Relaxed structures: AuZr on amorphous HfSiO4

The learned potential PET-MAD made the oxide and the electrode by melting and quenching. DFT then relaxed the atoms toward forces of 0.1 eV/Å.

A periodic stack of oxide and electrode (Au30Hf19O76Si19Zr30), relaxed in r2SCAN:
174
Lattice="10.5 0 0 0 10.5 0 0 0 25.7684" pbc="T T T"
O 5.347 3.766 0.121
O 7.264 8.125 0.146
Si 6.957 3.751 0.348
Si 3.76 3.93 0.321
O 7.403 5.335 0.33
O 3.179 8.073 0.426
Si 2.817 9.641 0.376
O 3.28 5.448 0.717
O 0.045 6.049 0.828
Si 10.171 10.016 0.913
O 6.61 0.048 0.975
O 3.84 0.075 1.209
O 5.423 6.795 1.163
O 1.349 9.908 1.157
Si 3.828 6.861 1.318
O 3.35 2.979 1.571
O 7.423 3.091 1.74
O 9.448 8.819 1.671
O 9.994 0.85 1.821
O 0.011 3.367 1.846
Si 5.289 0.153 1.97
Hf 7.532 8.866 2.18
Hf 0.198 5.145 2.581
Hf 8.976 2.516 2.749
O 5.452 9.201 2.738
O 3.469 7.129 2.869
Hf 1.19 0.596 3.129
O 5.297 1.295 3.079
Si 3.151 3.263 3.132
O 2.065 4.49 3.252
O 7.34 7.253 3.272
O 7.908 10.494 3.45
O 9.188 4.417 3.747
O 2.632 1.843 3.781
O 4.355 3.598 4.125
O 1.161 9.637 4.227
O 10.396 1.658 4.274
O 0.698 6.375 4.328
Hf 4.618 8.322 4.429
O 7.824 2.377 4.613
Hf 2.809 5.918 4.64
Si 7.689 0.741 4.861
O 4.825 6.286 4.865
Si 7.417 7.11 4.885
O 3.742 10.137 4.907
Hf 4.552 1.517 4.956
O 8.929 7.475 5.277
O 2.89 7.792 5.324
O 7.115 5.595 5.455
O 6.463 8.33 5.451
O 6.274 0.487 5.598
Hf 8.504 4.096 5.701
Si 10.351 6.831 5.676
O 8.867 0.374 5.931
Si 10.214 1.323 5.907
Hf 1.962 9.38 6.177
O 3.109 4.981 6.294
Hf 5.11 4.946 6.428
O 10.011 5.372 6.388
O 0.988 0.616 6.501
O 0.621 7.928 6.535
O 4.833 2.81 6.554
O 9.921 2.79 6.56
Zr 6.43 9.619 7.402
Au 4.845 7.408 8.04
Au 3.886 10.092 8.138
Au 7.338 4.05 8.295
Zr 10.347 4.119 8.277
Zr 4.974 2.216 8.533
Au 7.65 1.392 8.795
Au 2.314 5.91 8.839
Au 10.048 6.86 9.073
Zr 7.253 6.614 9.284
Au 2.194 2.959 9.378
Au 1.747 8.784 9.385
Au 8.306 9.208 9.414
Au 4.859 4.958 9.486
Au 0.085 0.66 9.918
Au 5.678 10.095 10.349
Au 9.077 3.474 10.631
Zr 3.146 0.637 10.691
Zr 3.917 7.49 10.832
Zr 0.851 5.504 11.114
Zr 8.176 0.815 11.526
Zr 6.476 3.952 11.504
Zr 10.153 8.594 11.468
Zr 3.458 3.748 11.785
Au 8.372 5.95 11.82
Zr 7.007 8.283 12.049
Zr 0.685 2.47 12.088
Au 5.538 1.503 12.526
Au 1.988 9.682 12.611
Au 4.381 6.079 13.248
Au 10.183 4.997 13.591
Zr 1.829 7.239 13.634
Zr 4.647 9.032 13.6
Zr 10.146 0.089 13.799
Zr 2.885 1.452 13.923
Zr 8.258 2.744 13.903
Au 9.37 7.734 14.2
Zr 6.97 6.273 14.366
Zr 5.317 3.564 14.51
Zr 2.254 4.307 14.603
Zr 7.461 9.915 14.821
Au 0.241 2.432 15.179
Au 5.053 0.692 15.496
Zr 2.914 9.275 16.088
Zr 9.284 4.813 16.17
Zr 3.713 6.472 16.254
Au 0.925 6.831 16.258
Au 0.123 9.611 16.349
Au 5.978 7.956 16.587
Au 6.864 2.515 16.678
Au 2.523 1.712 16.798
Au 4.133 3.885 17.046
Zr 9.3 1.353 17.345
Zr 6.558 5.227 17.293
Zr 8.894 7.815 17.287
Au 1.285 4.329 17.57
Au 6.995 10.284 17.63
Zr 4.856 1.574 18.535
Au 4.266 9.336 18.47
Zr 1.615 0.008 18.592
Si 8.717 4.51 18.797
O 9.105 2.879 18.949
O 9.65 7.524 19.111
O 10.196 0.631 19.423
O 7.129 4.714 19.451
Hf 0.454 2.851 19.77
O 9.747 5.005 20.096
O 2.012 1.409 20.154
O 4.192 2.893 20.274
Si 10.079 6.626 20.361
O 6.392 1.936 20.692
O 7.979 10.422 20.695
O 1.122 6.761 20.849
Si 9.469 0.499 20.881
Hf 6.044 3.92 20.947
Si 3 2.247 21.147
Si 6.764 0.595 21.522
O 9.566 2.046 21.456
O 1.859 3.393 21.56
O 9.189 7.148 21.599
O 5.481 10.136 21.598
O 10.218 10.031 21.895
O 6.637 6.937 22.038
O 4.838 5.092 22.105
O 7.464 3.924 22.282
O 2.162 9.285 22.288
O 3.432 1.405 22.449
Hf 1.988 7.249 22.523
Si 8.062 7.359 22.707
O 4.045 7.576 22.682
Si 5.28 6.482 22.8
Hf 3.989 9.96 22.876
O 7.373 0.981 23.053
Hf 8.644 2.792 23.257
O 7.868 8.854 23.27
Hf 1.464 3.397 23.559
O 1.591 5.562 23.603
Hf 0.664 10.095 23.578
O 0.549 1.618 23.724
O 10.082 4.111 23.947
O 0.607 7.913 23.912
O 8.532 6.482 23.988
O 5.666 6.433 24.381
O 5.296 9.812 24.364
O 2.564 10.126 24.637
Hf 10.351 6.105 24.651
Hf 7.159 9.991 24.671
O 2.94 3.4 24.824
O 7.673 2.86 24.98
O 9.688 10.142 25.151
Si 6.521 6.657 25.736

A periodic stack of oxide and electrode (Au30Hf19O76Si19Zr30), relaxed in r2SCAN:
174
Lattice="10.5 0 0 0 10.5 0 0 0 26.2472" pbc="T T T"
Si 9.519 7.128 0.05
Si 2.037 7.639 0.038
O 6.399 1.571 0.2
Hf 6.026 3.623 0.235
O 4.173 0.369 0.293
O 9.141 8.725 0.397
O 9.415 1.097 0.474
O 5.656 7.065 0.566
O 6.381 9.542 0.769
O 4.278 4.792 0.999
O 1.988 9.006 0.987
Si 5.605 0.438 1.061
Hf 2.384 0.692 1.2
O 2.333 6.656 1.547
O 9.217 6.518 1.556
Si 5.902 8.226 1.633
O 0.483 4.365 1.825
O 2.832 2.455 1.927
Hf 2.398 4.412 1.992
O 6.795 4.361 2.008
Si 9.53 1.273 2.081
O 4.538 8.621 2.41
O 0.618 0.996 2.525
O 5.47 0.721 2.624
O 7.113 7.923 2.626
Hf 8.927 8.557 2.556
O 9.022 2.675 2.668
Hf 9.225 4.672 2.678
O 8.73 10.48 2.659
Hf 2.436 8.113 2.896
O 2.743 10.177 3.146
O 5.282 6.09 3.447
Si 6.171 4.698 3.491
O 0.406 8.348 3.464
O 2.631 4.738 3.895
Hf 4.725 10.113 4.073
O 5.371 3.464 4.152
O 10.14 5.496 4.227
O 7.56 4.998 4.325
Hf 1.619 0.953 4.4
O 3.415 7.617 4.571
Si 4.952 7.041 4.764
O 8.796 8.798 4.819
O 5.759 8.492 4.875
O 1.304 2.764 4.998
Si 10.41 8.715 5.041
O 3.55 1.018 5.057
O 6.093 0.571 5.284
Si 2.203 4.075 5.31
O 0.669 10.077 5.422
Hf 5.068 2.313 5.783
Si 10.459 5.828 5.772
O 0.308 7.432 5.921
O 5.395 6.088 5.977
O 1.336 5.099 6.215
Zr 7.241 9.605 6.236
O 3.48 3.69 6.264
Hf 7.169 5.209 6.427
O 6.672 3.273 6.611
O 9.213 5.415 6.715
Au 8.77 0.679 7.869
Au 6.96 7.535 8.024
Au 5.035 9.518 8.104
Zr 3.546 4.164 8.412
Au 4.394 1.539 8.55
Au 0.371 7.659 8.493
Zr 6.901 2.939 8.68
Zr 8.884 5.531 9.035
Au 5.793 5.442 9.422
Au 1.034 4.578 9.619
Zr 8.594 9.022 9.574
Au 0.501 10.38 9.623
Au 3.271 6.733 9.773
Au 9.365 2.749 9.941
Au 6.989 0.579 10.332
Au 3.025 9.527 10.253
Zr 5.623 8.25 10.498
Zr 2.185 1.985 10.556
Au 5.009 2.953 10.955
Zr 0.541 7.161 11.047
Zr 2.852 4.748 11.682
Au 8.295 7.117 11.726
Zr 6.425 5.114 12.145
Au 4.939 0.16 12.167
Zr 10.114 1.019 12.246
Zr 9.695 4.399 12.244
Zr 7.481 2.307 12.493
Zr 3.104 7.812 12.71
Au 2.263 0.072 12.862
Zr 7.479 9.786 13.011
Au 0.023 8.831 13.133
Au 1.483 2.869 13.244
Au 5.85 7.658 13.447
Zr 4.447 2.532 13.816
Au 1.135 5.818 13.818
Au 4.265 5.309 13.984
Zr 8.867 6.949 14.595
Au 7.151 4.279 14.663
Zr 4.28 9.85 14.86
Zr 9.634 3.038 15.146
Zr 9.308 10.316 15.23
Au 6.71 1.401 15.314
Zr 1.546 0.942 15.423
Zr 1.554 8.08 15.53
Zr 2.376 4.104 15.797
Zr 4.588 7.009 16.044
Zr 6.904 9.162 16.212
Au 0.094 5.596 16.515
Au 3.992 1.657 16.607
Au 7.215 6.323 16.747
Zr 5.553 3.919 17.136
Au 8.5 3.941 17.555
Zr 9.471 8.007 17.578
Au 2.596 6.402 17.707
Zr 3.204 9.612 17.71
Au 0.488 10.256 17.659
Zr 8.392 1.198 17.758
Zr 0.705 2.662 17.913
Si 3.746 2.14 18.902
Au 7.305 9.332 18.924
O 4.751 3.489 19.187
O 2.224 2.533 19.517
Si 3.272 7.267 19.8
O 3.419 8.974 19.807
O 4.37 1.297 20.309
O 7.168 3.103 20.691
O 1.967 6.863 20.72
O 4.635 6.934 20.675
O 10.057 2.313 21.047
Hf 5.282 3.07 21.173
Hf 1.463 2.473 21.45
Hf 3.909 10.102 21.435
O 2.01 0.469 21.693
O 1.355 4.443 21.692
O 8.103 0.297 21.853
Si 1.318 6.01 21.917
Hf 8.348 2.26 21.999
Si 5.34 6.444 22.032
O 6.923 6.364 22.004
O 5.78 9.541 21.97
O 4.911 4.866 22.207
O 10.351 6.542 22.29
O 3.462 2.885 22.429
O 2.698 8.74 22.495
Si 7.259 9.678 22.638
O 6.089 2.013 22.77
O 8.177 8.41 22.985
Hf 8.573 6.456 23.092
O 8.642 4.171 23.25
O 2.36 6.189 23.244
O 4.681 7.259 23.329
O 1.073 1.996 23.479
O 3.809 0.273 23.607
Si 3.104 7.625 23.629
Hf 1.735 10.406 23.632
Hf 3.737 4.194 23.845
O 8.592 1.819 24.181
O 10.384 9.989 24.242
O 6.981 10.227 24.24
Hf 5.392 1.087 24.341
Si 8.826 3.367 24.662
O 2.336 8.57 24.801
Si 1.154 2.678 24.951
O 4.713 2.831 25.024
O 2.247 3.84 25.115
O 5.35 5.18 25.056
O 8.678 6.536 25.081
O 10.288 3.433 25.333
Hf 8.844 10.44 25.25
O 3.307 6.708 25.57
O 1.591 1.274 25.715
O 7.772 3.879 25.75
O 0.585 7.027 25.919
Si 4.618 6.021 26.222

A periodic stack of oxide and electrode (Au30Hf19O76Si19Zr30), relaxed in r2SCAN:
174
Lattice="10.5 0 0 0 10.5 0 0 0 27.0687" pbc="T T T"
O 9.244 3.214 0.002
Si 8.822 8.543 0.234
O 1.808 2.754 0.36
O 5.511 7.441 0.387
O 8.482 10.136 0.47
Hf 7.485 3.886 0.585
O 1.204 0.025 0.8
O 4.222 1.511 0.982
Hf 0.102 4.033 1.074
O 2.611 7.633 1.262
O 7.063 1.906 1.478
Si 7.541 0.321 1.581
O 8.594 7.698 1.591
Hf 4.719 8.683 1.659
Hf 2.122 1.375 1.831
O 5.739 4.205 1.888
O 8.796 4.793 1.898
O 6.145 10.06 1.891
O 0.346 2.415 2.43
O 0.624 6.051 2.393
Hf 5.209 2.323 2.636
Si 2.012 6.91 2.618
O 3.306 10.011 2.56
O 8.498 0.234 2.945
O 3.229 2.856 2.991
Hf 9.061 6.463 3.05
O 3.205 5.976 3.2
O 5.364 7.688 3.26
Hf 5.208 5.55 3.447
O 1.652 8.229 3.605
O 7.202 6.062 3.786
Si 2.485 9.625 3.905
O 1.664 0.602 4.005
Hf 10.04 1.826 4.206
O 8.622 8.253 4.212
O 4.747 1.263 4.251
Si 8.433 9.866 4.348
O 8.226 2.599 4.408
O 5.732 3.654 4.367
O 9.687 5.588 4.94
O 6.897 9.847 4.927
Hf 2.84 2.46 4.968
Hf 6.646 7.724 5.004
O 3.506 9.267 5.137
O 9.572 0.132 5.175
O 0.82 3.002 5.181
Si 6.96 3.084 5.308
O 5.054 6.334 5.389
Hf 5.129 0.129 5.979
O 2.954 4.135 6.105
O 7.534 4.263 6.234
Hf 1.079 5.013 6.195
Si 8.652 5.423 6.21
O 6.378 1.911 6.298
O 3.356 1.234 6.39
Hf 3.762 7.521 6.38
O 7.792 6.778 6.486
O 1.845 6.878 6.503
O 5.626 8.533 6.704
O 9.787 5.012 7.296
Au 0.203 10.007 8.061
Zr 2.82 0.65 8.286
Zr 3.27 4.089 8.284
Zr 6.404 1.783 8.442
Zr 6.842 7.303 8.411
Zr 1.621 7.645 8.649
Zr 4.868 9.407 8.86
Au 9.458 1.906 9.013
Au 7.811 9.991 8.97
Au 4.179 6.572 9.095
Zr 0.057 5.001 9.282
Au 9.346 7.729 9.444
Au 5.974 4.459 9.663
Zr 1.429 2.657 10.267
Zr 4.548 2.259 10.586
Zr 10.224 10.098 10.792
Au 8.213 5.627 10.914
Au 2.782 0.129 11.061
Au 6.103 7.593 11.098
Zr 8.091 2.856 11.169
Zr 2.86 5.071 11.217
Au 0.749 7.262 11.284
Zr 6.418 10.3 11.479
Zr 3.357 8.057 11.81
Au 10.474 1.894 12.507
Zr 0.201 4.693 12.625
Zr 5.589 5.114 12.619
Zr 8.292 7.595 13.018
Zr 3.318 2.652 13.12
Au 6.181 2.049 13.212
Au 8.606 10.408 13.17
Zr 1.295 10.169 13.579
Au 4.155 10.455 13.582
Au 7.98 4.394 13.677
Au 5.187 7.677 13.859
Au 1.147 7.324 13.953
Au 1.177 3.144 14.793
Zr 3.112 5.43 14.762
Zr 6.48 9.924 14.997
Zr 8.943 2.154 15.055
Au 5.559 3.928 15.329
Zr 9.803 5.594 15.34
Zr 9.663 8.74 15.481
Zr 3.103 8.83 15.71
Zr 6.846 6.73 15.867
Au 0.931 0.711 16.139
Zr 3.8 1.622 16.06
Au 6.5 1.557 16.879
Au 8.121 4.186 17.003
Au 1.299 6.622 16.969
Au 3.403 4.116 17.329
Zr 0.682 3.6 17.407
Au 4.072 6.832 17.356
Au 8.002 9.42 17.514
Au 9.238 1.472 17.712
Zr 5.31 9.534 17.884
Au 0.319 9.14 18.006
Zr 9.235 6.866 18.061
Au 2.777 10.4 18.117
Au 6.39 6.839 18.698
O 0.596 4.057 19.804
O 9.235 6.121 20.047
O 8.49 3.594 20.302
O 3.106 2.93 20.389
Si 9.688 4.63 20.503
O 7.668 9.126 20.645
Si 1.873 3.823 20.893
O 5.514 0.244 21.013
O 6.025 3.085 21.003
O 7.956 1.217 21.146
Hf 7.721 7.272 21.16
Si 7.577 2.768 21.346
O 2.261 5.311 21.411
Si 7.069 10.393 21.443
Hf 4.539 1.964 21.47
O 1.175 2.983 22.11
O 9.946 4.749 22.065
O 6.094 6.868 22.199
O 2.169 7.88 22.215
Si 2.264 6.339 22.668
O 9.049 7.091 22.66
O 2.489 0.914 22.838
O 7.878 3.192 22.89
O 7.249 9.982 23.012
O 3.573 3.183 23.105
O 5.534 1.667 23.326
Si 2.104 2.436 23.296
Si 9.846 5.824 23.26
Hf 2.585 9.459 23.315
O 3.733 6.163 23.42
Si 5.35 6.322 23.513
O 0.938 6.047 23.638
O 4.446 9.309 23.715
O 6.014 4.786 23.77
Si 7.546 4.108 24.172
Hf 5.87 10.465 24.284
O 8.811 5.111 24.364
Hf 4.858 3.12 24.711
O 1.533 2.801 24.759
O 5.77 7.092 24.862
O 1.802 9.181 24.998
O 4.076 1.373 25.422
O 6.904 3.22 25.414
O 3.567 4.077 25.837
Si 2.016 3.676 26.084
O 7.771 8.042 26.162
O 6.066 0.207 26.282
Si 6.534 6.999 26.303
O 1.032 4.869 26.55
O 7.068 5.522 26.64
Si 4.547 0.565 26.752
O 10.336 8.298 26.845
Hf 1.684 8.918 26.944
O 3.774 9.671 27.013
